Relaxed point defects in Co4Ni3 (P63/m)

Each is one defect in a periodic cell, named by the atoms that it adds and removes. Nearby atoms may have rearranged, and its site needn't be the most stable one. Unless it was free, the lattice is the bulk crystal's, which may come from another functional.

One Co vacancy (Co47Ni36, net moment 111.3 μB), relaxed in r2SCAN:
83
Lattice="6.5535 0 -7.9765 -3.2767 5.6755 -7.9765 3.2767 5.6755 7.9765" pbc="T T T"
Ni 4.215 4.6 -10.96
Ni 1.887 5.402 -10.968
Ni 3.74 7.024 -10.976
Ni 5.619 1.067 -8.97
Ni 2.821 4.333 -8.97
Co 0.462 5.138 -8.972
Ni -1.886 5.952 -8.97
Ni 4.668 5.951 -8.97
Ni 2.339 6.749 -8.974
Co 4.217 8.381 -8.972
Ni 6.092 10.002 -8.974
Co 5.178 3.525 -8.948
Co 4.701 2.194 -6.98
Co 2.341 2.967 -6.981
Co 0 3.784 -6.982
Ni 4.227 4.597 -6.98
Ni 1.886 5.403 -6.98
Co -0.463 6.219 -6.981
Co 6.103 6.183 -6.98
Ni 3.733 7.022 -6.979
Co 1.388 7.851 -6.979
Co 5.614 8.627 -6.979
Co 3.277 9.459 -6.978
Ni 5.619 1.069 -4.992
Co 3.282 1.896 -4.982
Co 0.944 2.706 -4.988
Co 7.465 2.72 -5.011
Co -1.405 3.505 -4.988
Co 5.177 3.526 -5.011
Ni 2.819 4.334 -4.988
Co 0.461 5.14 -4.988
Co 7.019 5.105 -5.011
Ni -1.886 5.95 -4.988
Ni 4.669 5.95 -4.992
Ni 2.337 6.747 -4.984
Co -0.007 7.57 -4.982
Co 6.555 7.56 -4.982
Co 4.217 8.384 -4.984
Co 1.876 9.183 -4.984
Ni 6.095 10.002 -4.984
Co 3.738 10.811 -4.984
Co 2.82 0.54 -2.992
Ni 0.462 1.35 -2.983
Co 4.681 2.174 -2.996
Co 2.329 2.966 -2.986
Co 0 3.784 -3.024
Co 6.553 3.784 -2.968
Ni 4.213 4.6 -3
Ni 1.876 5.401 -2.983
Ni 8.431 5.402 -3
Co -0.457 6.209 -2.986
Co 6.096 6.21 -2.996
Ni 3.735 7.016 -2.992
Co 1.399 7.847 -2.992
Co 7.958 7.85 -2.986
Co -0.946 8.642 -2.996
Co 5.611 8.639 -2.992
Co 3.277 9.459 -2.984
Ni 0.932 10.284 -2.992
Co 3.273 1.897 -1
Co 0.912 2.722 -0.971
Co 5.15 3.508 -0.996
Ni 2.82 4.333 -0.993
Co 0.463 5.104 -0.971
Co 7.017 5.137 -0.996
Ni 4.676 5.951 -0.997
Ni 2.342 6.742 -0.993
Co -0.003 7.562 -1
Co 6.56 7.568 -1
Co 4.219 8.382 -0.996
Co 1.873 9.182 -0.996
Ni 0.459 1.363 0.996
Co 2.303 2.974 0.997
Ni 4.215 4.607 0.997
Ni 1.867 5.392 0.996
Ni 8.436 5.398 0.997
Co 6.105 6.224 0.998
Ni 3.736 7.016 0.997
Co 1.399 7.84 0.995
Ni 0.931 10.283 0.997
Ni 2.818 4.332 2.985
Ni 4.674 5.953 2.993
Ni 2.344 6.743 2.989

One Ni vacancy (Co48Ni35, net moment 112 μB), relaxed in r2SCAN:
83
Lattice="6.5535 0 -7.9765 -3.2767 5.6755 -7.9765 3.2767 5.6755 7.9765" pbc="T T T"
Ni 4.207 4.609 -10.956
Ni 1.884 5.408 -10.968
Ni 3.732 7.019 -10.967
Ni 5.621 1.072 -8.972
Ni 2.837 4.329 -8.955
Co 0.472 5.131 -8.966
Ni -1.879 5.947 -8.973
Ni 4.669 5.931 -8.955
Ni 2.349 6.736 -8.966
Co 4.216 8.375 -8.971
Ni 6.094 10.008 -8.973
Co 5.136 3.535 -8.933
Co 4.679 2.175 -6.983
Co 2.369 2.986 -6.98
Co 0.003 3.775 -6.979
Co 6.549 3.791 -6.98
Ni 1.907 5.391 -6.98
Co -0.452 6.211 -6.98
Co 6.062 6.186 -6.979
Ni 3.738 6.995 -6.98
Co 1.4 7.838 -6.98
Co 5.613 8.635 -6.979
Co 3.277 9.449 -6.981
Ni 5.62 1.072 -4.995
Co 3.284 1.895 -4.985
Co 0.944 2.71 -4.986
Co 7.494 2.704 -4.984
Co -1.404 3.505 -4.98
Co 5.135 3.534 -5.027
Ni 2.837 4.33 -5.004
Co 0.47 5.131 -4.988
Co 7.011 5.137 -4.989
Ni -1.88 5.947 -4.984
Ni 4.67 5.932 -5.003
Ni 2.35 6.734 -4.995
Co -0.003 7.565 -4.982
Co 6.55 7.568 -4.981
Co 4.22 8.373 -4.99
Co 1.876 9.179 -4.984
Ni 6.094 10.008 -4.985
Co 3.739 10.808 -4.984
Co 2.816 0.54 -2.993
Ni 0.46 1.344 -2.991
Co 4.682 2.174 -3.003
Co 2.336 2.976 -3.001
Co -0.006 3.783 -2.981
Co 6.545 3.783 -3.007
Ni 4.206 4.611 -3.004
Ni 1.883 5.405 -2.994
Ni 8.434 5.403 -2.99
Co -0.468 6.216 -2.985
Co 6.085 6.217 -2.997
Ni 3.732 7.02 -2.993
Co 1.403 7.841 -2.993
Co 7.957 7.851 -2.98
Co -0.944 8.643 -2.988
Co 5.61 8.652 -2.986
Co 3.278 9.459 -2.988
Ni 0.934 10.281 -2.991
Co 3.276 1.892 -1.004
Co 0.943 2.706 -1
Co 5.15 3.506 -1.002
Ni 2.818 4.33 -1
Co 0.459 5.137 -0.995
Co 7.012 5.132 -1.003
Ni 4.671 5.949 -0.999
Ni 2.343 6.743 -0.99
Co -0.004 7.565 -0.995
Co 6.56 7.57 -1.002
Co 4.222 8.381 -0.993
Co 1.874 9.177 -0.997
Ni 0.464 1.34 0.995
Co 2.325 2.969 0.996
Ni 4.211 4.604 0.998
Ni 1.886 5.403 0.999
Ni 8.436 5.401 0.995
Co 6.092 6.212 0.995
Ni 3.743 7.02 0.999
Co 1.393 7.835 0.999
Ni 0.937 10.277 0.996
Ni 2.817 4.33 2.993
Ni 4.672 5.949 2.991
Ni 2.342 6.746 2.995
